Relaxed structures from a DFT study of these cases:
- atomic H on the Cu(110) surface; 1.8 H atoms/nm²
- subsurface interstitial H under the Cu(110) surface; 1.8 H atoms/nm²
- inward diffusion of H at the Cu(110) surface; 1.8 H atoms/nm²
- outward diffusion of H at the Cu(110) surface; 1.8 H atoms/nm²
- the transition state for diffusion of H into the Cu(110) surface; 1.8 H atoms/nm²

They can include metastable forms, forms that only their symmetry keeps from distorting, and reference structures, such as a clean host or a free molecule. Many lattices were held, and may come from another functional. Learned potentials proposed many of the starting structures, and made any amorphous part.

A slab (54 Cu and 1 H atoms), relaxed in rev-vdW-DF2 with the first 18 atoms held:
55
Lattice="7.6515 0 0 -2.5505 7.2139 0 0 0 23.7" pbc="T T F"
Cu 0 0 5.5
Cu 3.401 1.202 5.5
Cu -0.85 2.405 5.5
Cu 2.551 3.607 5.5
Cu -1.7 4.809 5.5
Cu 1.7 6.012 5.5
Cu 5.526 0.601 6.775
Cu 1.275 1.803 6.775
Cu 4.676 3.006 6.775
Cu 0.425 4.208 6.775
Cu 3.826 5.41 6.775
Cu -0.425 6.613 6.775
Cu 0 0 8.05
Cu 3.401 1.202 8.05
Cu -0.85 2.405 8.05
Cu 2.551 3.607 8.05
Cu -1.7 4.809 8.05
Cu 1.7 6.012 8.05
Cu 5.525 0.603 9.325
Cu 1.277 1.801 9.324
Cu 4.678 3.003 9.326
Cu 0.426 4.21 9.33
Cu 3.825 5.408 9.33
Cu -0.427 6.613 9.326
Cu 3.4 1.201 10.614
Cu -0.845 2.406 10.606
Cu 2.55 3.604 10.61
Cu 5.951 4.808 10.611
Cu 1.702 6.012 10.609
Cu 5.097 7.211 10.606
Cu 5.524 0.603 11.882
Cu 1.278 1.798 11.883
Cu 4.675 3 11.883
Cu 0.432 4.21 11.892
Cu 3.819 5.405 11.892
Cu -0.424 6.613 11.883
Cu 0.005 0.002 13.153
Cu 3.401 1.198 13.156
Cu 6.798 2.396 13.152
Cu 2.553 3.602 13.179
Cu 5.951 4.805 13.152
Cu 1.699 6.011 13.179
Cu 5.514 0.584 14.47
Cu 1.289 1.812 14.47
Cu 4.659 3.002 14.47
Cu 0.415 4.198 14.452
Cu 3.838 5.412 14.453
Cu -0.407 6.606 14.471
Cu 0.013 0.002 15.617
Cu 3.401 1.197 15.62
Cu 6.791 2.393 15.616
Cu 5.952 4.804 15.619
Cu 2.539 3.632 15.718
Cu 1.713 5.975 15.718
H 2.128 4.804 16.809

A slab (54 Cu and 1 H atoms), relaxed in rev-vdW-DF2 with the first 18 atoms held:
55
Lattice="7.6515 0 0 -2.5505 7.2139 0 0 0 23.7" pbc="T T F"
Cu 0 0 5.5
Cu 3.401 1.202 5.5
Cu -0.85 2.405 5.5
Cu 2.551 3.607 5.5
Cu -1.7 4.809 5.5
Cu 1.7 6.012 5.5
Cu 5.526 0.601 6.775
Cu 1.275 1.803 6.775
Cu 4.676 3.006 6.775
Cu 0.425 4.208 6.775
Cu 3.826 5.41 6.775
Cu -0.425 6.613 6.775
Cu 0 0 8.05
Cu 3.401 1.202 8.05
Cu -0.85 2.405 8.05
Cu 2.551 3.607 8.05
Cu -1.7 4.809 8.05
Cu 1.7 6.012 8.05
Cu 5.524 0.603 9.331
Cu 1.276 1.805 9.327
Cu 4.678 3.004 9.329
Cu 0.427 4.21 9.328
Cu 3.825 5.411 9.328
Cu -0.425 6.611 9.341
Cu 0.003 0.001 10.605
Cu 3.397 1.198 10.614
Cu -0.846 2.406 10.614
Cu 2.554 3.607 10.606
Cu 5.95 4.81 10.61
Cu 1.698 6.016 10.616
Cu 5.527 0.605 11.889
Cu 1.278 1.805 11.884
Cu 4.678 2.995 11.89
Cu 0.427 4.208 11.887
Cu 3.826 5.417 11.883
Cu -0.43 6.614 11.93
Cu 2.556 3.604 13.144
Cu 0.01 0.008 13.159
Cu 3.403 1.198 13.179
Cu -0.839 2.408 13.158
Cu -1.688 4.81 13.157
Cu 1.685 6.018 13.169
Cu 3.828 5.41 14.427
Cu 5.552 0.601 14.466
Cu 1.29 1.819 14.476
Cu 4.698 3.027 14.465
Cu 0.446 4.207 14.476
Cu -0.398 6.622 14.575
Cu 3.463 1.241 15.649
Cu 6.798 2.405 15.626
Cu 2.584 3.62 15.627
Cu 1.775 6.022 15.646
Cu 7.637 0.003 15.668
Cu 5.941 4.799 15.669
H -1.187 6.342 16.197

A slab (54 Cu and 1 H atoms), relaxed in rev-vdW-DF2 with the first 18 atoms held:
55
Lattice="7.6515 0 0 -2.5505 7.2139 0 0 0 23.7" pbc="T T F"
Cu 0 0 5.5
Cu 3.401 1.202 5.5
Cu -0.85 2.405 5.5
Cu 2.551 3.607 5.5
Cu -1.7 4.809 5.5
Cu 1.7 6.012 5.5
Cu 5.526 0.601 6.775
Cu 1.275 1.803 6.775
Cu 4.676 3.006 6.775
Cu 0.425 4.208 6.775
Cu 3.826 5.41 6.775
Cu -0.425 6.613 6.775
Cu 0 0 8.05
Cu 3.401 1.202 8.05
Cu -0.85 2.405 8.05
Cu 2.551 3.607 8.05
Cu -1.7 4.809 8.05
Cu 1.7 6.012 8.05
Cu 5.527 0.603 9.336
Cu 1.275 1.803 9.326
Cu 4.676 3.003 9.335
Cu 0.427 4.209 9.328
Cu 3.826 5.41 9.329
Cu -0.427 6.612 9.328
Cu 7.648 0 10.609
Cu 3.399 1.198 10.603
Cu -0.848 2.408 10.603
Cu 2.554 3.607 10.609
Cu 5.95 4.804 10.613
Cu 1.701 6.017 10.613
Cu 5.523 0.604 11.907
Cu 1.275 1.803 11.878
Cu 4.679 3.002 11.907
Cu 0.435 4.215 11.889
Cu 3.826 5.41 11.884
Cu -0.435 6.605 11.889
Cu 3.395 1.202 13.14
Cu -0.844 2.404 13.14
Cu 7.64 0.001 13.165
Cu 2.562 3.605 13.164
Cu 5.945 4.804 13.167
Cu 1.707 6.016 13.168
Cu 5.535 0.583 14.52
Cu 1.276 1.803 14.464
Cu 4.668 3.023 14.518
Cu 0.413 4.197 14.454
Cu 3.826 5.41 14.501
Cu -0.413 6.623 14.454
Cu 3.387 1.194 15.638
Cu -0.836 2.411 15.638
Cu 2.5 3.608 15.642
Cu -1.665 4.842 15.643
Cu 1.665 5.978 15.644
Cu -2.499 7.212 15.642
H 5.102 1.8 15.833

A slab (54 Cu and 1 H atoms), relaxed in rev-vdW-DF2 with the first 18 atoms held:
55
Lattice="7.6515 0 0 -2.5505 7.2139 0 0 0 23.7" pbc="T T F"
Cu 0 0 5.5
Cu 3.401 1.202 5.5
Cu -0.85 2.405 5.5
Cu 2.551 3.607 5.5
Cu -1.7 4.809 5.5
Cu 1.7 6.012 5.5
Cu 5.526 0.601 6.775
Cu 1.275 1.803 6.775
Cu 4.676 3.006 6.775
Cu 0.425 4.208 6.775
Cu 3.826 5.41 6.775
Cu -0.425 6.613 6.775
Cu 0 0 8.05
Cu 3.401 1.202 8.05
Cu -0.85 2.405 8.05
Cu 2.551 3.607 8.05
Cu -1.7 4.809 8.05
Cu 1.7 6.012 8.05
Cu 5.528 0.605 9.329
Cu 1.272 1.803 9.335
Cu 4.677 3.002 9.33
Cu 0.423 4.207 9.335
Cu 3.827 5.411 9.333
Cu -0.427 6.613 9.324
Cu 7.645 0.004 10.604
Cu 3.404 1.21 10.608
Cu 6.801 2.404 10.621
Cu 2.551 3.606 10.608
Cu 5.951 4.802 10.603
Cu 1.706 6.009 10.605
Cu -0.38 6.628 11.838
Cu 5.51 0.601 11.893
Cu 1.281 1.816 11.899
Cu 4.667 3.001 11.895
Cu 0.441 4.204 11.898
Cu 3.815 5.404 11.889
Cu 7.589 0.045 13.172
Cu 3.398 1.205 13.186
Cu -0.846 2.409 13.175
Cu 2.548 3.606 13.183
Cu 5.934 4.74 13.173
Cu 1.71 6.011 13.188
H -1.218 6.335 13.251
Cu 5.514 0.602 14.489
Cu 1.284 1.814 14.526
Cu 4.672 3.006 14.489
Cu 0.439 4.207 14.528
Cu 3.824 5.407 14.493
Cu -0.367 6.634 14.662
Cu 6.784 2.399 15.65
Cu 3.442 1.236 15.69
Cu 2.576 3.615 15.672
Cu 5.934 4.797 15.684
Cu 1.75 6.015 15.692
Cu 5.075 7.213 15.678

A slab (54 Cu and 1 H atoms), relaxed in rev-vdW-DF2 with the first 18 atoms held:
55
Lattice="7.6515 0 0 -2.5505 7.2139 0 0 0 23.7" pbc="T T F"
Cu 0 0 5.5
Cu 3.401 1.202 5.5
Cu -0.85 2.405 5.5
Cu 2.551 3.607 5.5
Cu -1.7 4.809 5.5
Cu 1.7 6.012 5.5
Cu 5.526 0.601 6.775
Cu 1.275 1.803 6.775
Cu 4.676 3.006 6.775
Cu 0.425 4.208 6.775
Cu 3.826 5.41 6.775
Cu -0.425 6.613 6.775
Cu 0 0 8.05
Cu 3.401 1.202 8.05
Cu -0.85 2.405 8.05
Cu 2.551 3.607 8.05
Cu -1.7 4.809 8.05
Cu 1.7 6.012 8.05
Cu 5.526 0.602 9.325
Cu 1.275 1.803 9.325
Cu 4.677 3.006 9.329
Cu 0.426 4.209 9.327
Cu 3.825 5.411 9.327
Cu -0.426 6.612 9.329
Cu 7.649 0 10.602
Cu 3.4 1.202 10.603
Cu -0.848 2.406 10.602
Cu 2.551 3.608 10.604
Cu -1.701 4.809 10.607
Cu 1.699 6.012 10.604
Cu 5.522 0.603 11.879
Cu 1.279 1.804 11.879
Cu 4.67 3.006 11.886
Cu 0.427 4.215 11.887
Cu 3.824 5.406 11.887
Cu -0.42 6.612 11.887
Cu -0.86 2.431 13.132
Cu -2.542 7.192 13.133
Cu 3.4 1.202 13.16
Cu 2.538 3.602 13.155
Cu 5.95 4.81 13.165
Cu 1.713 6.018 13.155
Cu 5.51 0.597 14.491
Cu 1.291 1.81 14.491
Cu 4.651 3.012 14.474
Cu 0.435 4.229 14.474
Cu 3.815 5.391 14.474
Cu -0.402 6.607 14.475
H -0.422 1.2 14.643
Cu 3.4 1.202 15.645
Cu 2.536 3.606 15.649
Cu 5.95 4.808 15.649
Cu 1.715 6.014 15.649
Cu 6.766 2.502 15.675
Cu -2.515 7.116 15.677

A slab (54 Cu and 1 H atoms), relaxed in rev-vdW-DF2 with the first 18 atoms held:
55
Lattice="7.6515 0 0 -2.5505 7.2139 0 0 0 23.7" pbc="T T F"
Cu 0 0 5.5
Cu 3.401 1.202 5.5
Cu -0.85 2.405 5.5
Cu 2.551 3.607 5.5
Cu -1.7 4.809 5.5
Cu 1.7 6.012 5.5
Cu 5.526 0.601 6.775
Cu 1.275 1.803 6.775
Cu 4.676 3.006 6.775
Cu 0.425 4.208 6.775
Cu 3.826 5.41 6.775
Cu -0.425 6.613 6.775
Cu 0 0 8.05
Cu 3.401 1.202 8.05
Cu -0.85 2.405 8.05
Cu 2.551 3.607 8.05
Cu -1.7 4.809 8.05
Cu 1.7 6.012 8.05
Cu 5.516 0.607 9.33
Cu 1.279 1.811 9.329
Cu 4.674 3.004 9.34
Cu 0.426 4.209 9.33
Cu 3.823 5.401 9.327
Cu -0.419 6.607 9.328
Cu 0.053 0.016 10.551
Cu 3.383 1.197 10.616
Cu -0.848 2.418 10.617
Cu 2.541 3.602 10.616
Cu -1.69 4.801 10.618
Cu 1.693 6.005 10.611
Cu 5.45 0.651 11.912
Cu 1.28 1.814 11.912
Cu 4.668 3.001 11.913
Cu 0.431 4.209 11.913
Cu 3.801 5.325 11.919
Cu -0.407 6.605 11.912
H 4.257 6.917 11.913
Cu 3.382 1.197 13.201
Cu -0.844 2.416 13.194
Cu 2.538 3.602 13.201
Cu -1.686 4.8 13.195
Cu 1.69 6.005 13.203
Cu 0.062 0.02 13.263
Cu 5.524 0.604 14.521
Cu 1.278 1.808 14.529
Cu 4.673 3.003 14.503
Cu 0.427 4.208 14.528
Cu 3.828 5.405 14.527
Cu -0.422 6.606 14.535
Cu 3.406 1.203 15.681
Cu 6.796 2.405 15.674
Cu 2.555 3.605 15.679
Cu 5.946 4.801 15.675
Cu 1.708 6.014 15.677
Cu 5.095 7.212 15.703

A slab (54 Cu and 1 H atoms), relaxed in rev-vdW-DF2 with the first 18 atoms held:
55
Lattice="7.6515 0 0 -2.5505 7.2139 0 0 0 23.7" pbc="T T F"
Cu 0 0 5.5
Cu 3.401 1.202 5.5
Cu -0.85 2.405 5.5
Cu 2.551 3.607 5.5
Cu -1.7 4.809 5.5
Cu 1.7 6.012 5.5
Cu 5.526 0.601 6.775
Cu 1.275 1.803 6.775
Cu 4.676 3.006 6.775
Cu 0.425 4.208 6.775
Cu 3.826 5.41 6.775
Cu -0.425 6.613 6.775
Cu 0 0 8.05
Cu 3.401 1.202 8.05
Cu -0.85 2.405 8.05
Cu 2.551 3.607 8.05
Cu -1.7 4.809 8.05
Cu 1.7 6.012 8.05
Cu 5.525 0.601 9.325
Cu 1.276 1.805 9.331
Cu 4.676 3.005 9.323
Cu 0.425 4.207 9.331
Cu 3.827 5.411 9.325
Cu -0.425 6.612 9.325
Cu 0.001 0.004 10.607
Cu 3.397 1.202 10.603
Cu 6.801 2.402 10.597
Cu 2.552 3.609 10.597
Cu -1.697 4.808 10.603
Cu 1.7 6.007 10.607
Cu 5.518 0.595 11.88
Cu 1.273 1.805 11.898
Cu 4.677 3.004 11.869
Cu 0.429 4.206 11.897
Cu 3.835 5.416 11.88
Cu -0.425 6.611 11.874
Cu 6.797 2.406 13.13
Cu 2.558 3.606 13.129
Cu 0.007 0.003 13.156
Cu 3.391 1.203 13.153
Cu -1.69 4.806 13.153
Cu 1.696 6.008 13.155
Cu 5.541 0.614 14.441
Cu 3.814 5.397 14.444
Cu 1.286 1.784 14.503
Cu 4.677 3.006 14.455
Cu 0.419 4.228 14.501
Cu -0.424 6.613 14.485
Cu 3.454 1.2 15.629
Cu 6.794 2.399 15.626
Cu 2.559 3.612 15.627
Cu 5.907 4.812 15.628
Cu 1.738 6.045 15.629
Cu 5.066 7.18 15.629
H 0.857 3.007 15.822

A slab (54 Cu and 1 H atoms), relaxed in rev-vdW-DF2 with the first 18 atoms held:
55
Lattice="7.6515 0 0 -2.5505 7.2139 0 0 0 23.7" pbc="T T F"
Cu 0 0 5.5
Cu 3.401 1.202 5.5
Cu -0.85 2.405 5.5
Cu 2.551 3.607 5.5
Cu -1.7 4.809 5.5
Cu 1.7 6.012 5.5
Cu 5.526 0.601 6.775
Cu 1.275 1.803 6.775
Cu 4.676 3.006 6.775
Cu 0.425 4.208 6.775
Cu 3.826 5.41 6.775
Cu -0.425 6.613 6.775
Cu 0 0 8.05
Cu 3.401 1.202 8.05
Cu -0.85 2.405 8.05
Cu 2.551 3.607 8.05
Cu -1.7 4.809 8.05
Cu 1.7 6.012 8.05
Cu 5.526 0.602 9.323
Cu 1.276 1.804 9.328
Cu 4.68 3.008 9.325
Cu 0.426 4.209 9.326
Cu 3.822 5.408 9.324
Cu -0.426 6.611 9.328
Cu 3.408 1.204 10.593
Cu 6.8 2.406 10.604
Cu 2.552 3.61 10.606
Cu 5.95 4.806 10.606
Cu 1.703 6.012 10.604
Cu 5.095 7.212 10.593
Cu 5.527 0.603 11.879
Cu 1.268 1.825 11.868
Cu 4.671 3.004 11.882
Cu 0.427 4.21 11.888
Cu 3.832 5.411 11.881
Cu -0.415 6.591 11.868
H 1.694 0.597 13.209
Cu 3.434 1.216 13.163
Cu 6.793 2.414 13.156
Cu 2.554 3.616 13.157
Cu 5.95 4.8 13.156
Cu 1.714 6.006 13.156
Cu 5.067 7.2 13.16
Cu 5.529 0.603 14.471
Cu 1.273 1.825 14.541
Cu 4.673 3.007 14.474
Cu 0.43 4.211 14.475
Cu 3.834 5.41 14.474
Cu -0.411 6.595 14.542
Cu 6.788 2.403 15.637
Cu 2.567 3.619 15.638
Cu 5.942 4.8 15.635
Cu 1.723 6.016 15.639
Cu 3.431 1.209 15.665
Cu 5.079 7.209 15.661

A slab (54 Cu and 1 H atoms), relaxed in rev-vdW-DF2 with the first 18 atoms held:
55
Lattice="7.6515 0 0 -2.5505 7.2139 0 0 0 23.7" pbc="T T F"
Cu 0 0 5.5
Cu 3.401 1.202 5.5
Cu -0.85 2.405 5.5
Cu 2.551 3.607 5.5
Cu -1.7 4.809 5.5
Cu 1.7 6.012 5.5
Cu 5.526 0.601 6.775
Cu 1.275 1.803 6.775
Cu 4.676 3.006 6.775
Cu 0.425 4.208 6.775
Cu 3.826 5.41 6.775
Cu -0.425 6.613 6.775
Cu 0 0 8.05
Cu 3.401 1.202 8.05
Cu -0.85 2.405 8.05
Cu 2.551 3.607 8.05
Cu -1.7 4.809 8.05
Cu 1.7 6.012 8.05
Cu 5.517 0.6 9.32
Cu 1.286 1.807 9.318
Cu 4.674 3.005 9.331
Cu 0.428 4.211 9.33
Cu 3.825 5.409 9.33
Cu -0.422 6.614 9.332
Cu 3.401 1.204 10.612
Cu -0.86 2.434 10.584
Cu 2.545 3.608 10.609
Cu -1.698 4.811 10.614
Cu 1.71 6.014 10.609
Cu -2.536 7.193 10.584
Cu 5.496 0.591 11.901
H -0.424 1.205 11.904
Cu 1.311 1.821 11.901
Cu 4.663 3.015 11.897
Cu 0.435 4.227 11.899
Cu 3.823 5.399 11.898
Cu -0.406 6.608 11.898
Cu 3.404 1.206 13.179
Cu -0.855 2.438 13.199
Cu 2.548 3.61 13.176
Cu -1.696 4.813 13.167
Cu 1.712 6.017 13.178
Cu -2.537 7.19 13.2
Cu 5.523 0.604 14.514
Cu 1.289 1.811 14.51
Cu 4.679 3.009 14.49
Cu 0.434 4.214 14.491
Cu 3.829 5.415 14.492
Cu -0.418 6.617 14.491
Cu -1.696 4.813 15.649
Cu 0.004 0.005 15.658
Cu 3.405 1.206 15.662
Cu -0.842 2.411 15.658
Cu 2.562 3.615 15.654
Cu 1.7 6.013 15.657

A slab (54 Cu and 1 H atoms), relaxed in rev-vdW-DF2 with the first 18 atoms held:
55
Lattice="7.6515 0 0 -2.5505 7.2139 0 0 0 23.7" pbc="T T F"
Cu 0 0 5.5
Cu 3.401 1.202 5.5
Cu -0.85 2.405 5.5
Cu 2.551 3.607 5.5
Cu -1.7 4.809 5.5
Cu 1.7 6.012 5.5
Cu 5.526 0.601 6.775
Cu 1.275 1.803 6.775
Cu 4.676 3.006 6.775
Cu 0.425 4.208 6.775
Cu 3.826 5.41 6.775
Cu -0.425 6.613 6.775
Cu 0 0 8.05
Cu 3.401 1.202 8.05
Cu -0.85 2.405 8.05
Cu 2.551 3.607 8.05
Cu -1.7 4.809 8.05
Cu 1.7 6.012 8.05
Cu 5.513 0.595 9.329
Cu 1.326 1.82 9.27
Cu 4.659 3.005 9.332
Cu 0.424 4.22 9.335
Cu 3.814 5.402 9.327
Cu -0.417 6.604 9.336
Cu 3.417 1.199 10.629
H 0.439 1.505 10.636
Cu 6.719 2.447 10.628
Cu 2.549 3.614 10.628
Cu 5.942 4.805 10.621
Cu 1.701 6.012 10.623
Cu 5.062 7.129 10.628
Cu 5.512 0.594 11.927
Cu 4.655 3.003 11.921
Cu 0.422 4.218 11.915
Cu 3.811 5.402 11.92
Cu -0.42 6.604 11.913
Cu 1.323 1.819 12.001
Cu 3.404 1.196 13.203
Cu 6.787 2.408 13.201
Cu 2.553 3.616 13.2
Cu 5.943 4.806 13.177
Cu 1.695 6.011 13.188
Cu 5.093 7.205 13.202
Cu 5.523 0.602 14.508
Cu 1.267 1.801 14.525
Cu 4.672 3.008 14.512
Cu 0.418 4.206 14.497
Cu 3.821 5.407 14.506
Cu -0.433 6.614 14.497
Cu 3.399 1.202 15.673
Cu 6.795 2.406 15.673
Cu 2.541 3.605 15.674
Cu -1.698 4.813 15.655
Cu 1.69 6.011 15.658
Cu 5.092 7.21 15.672
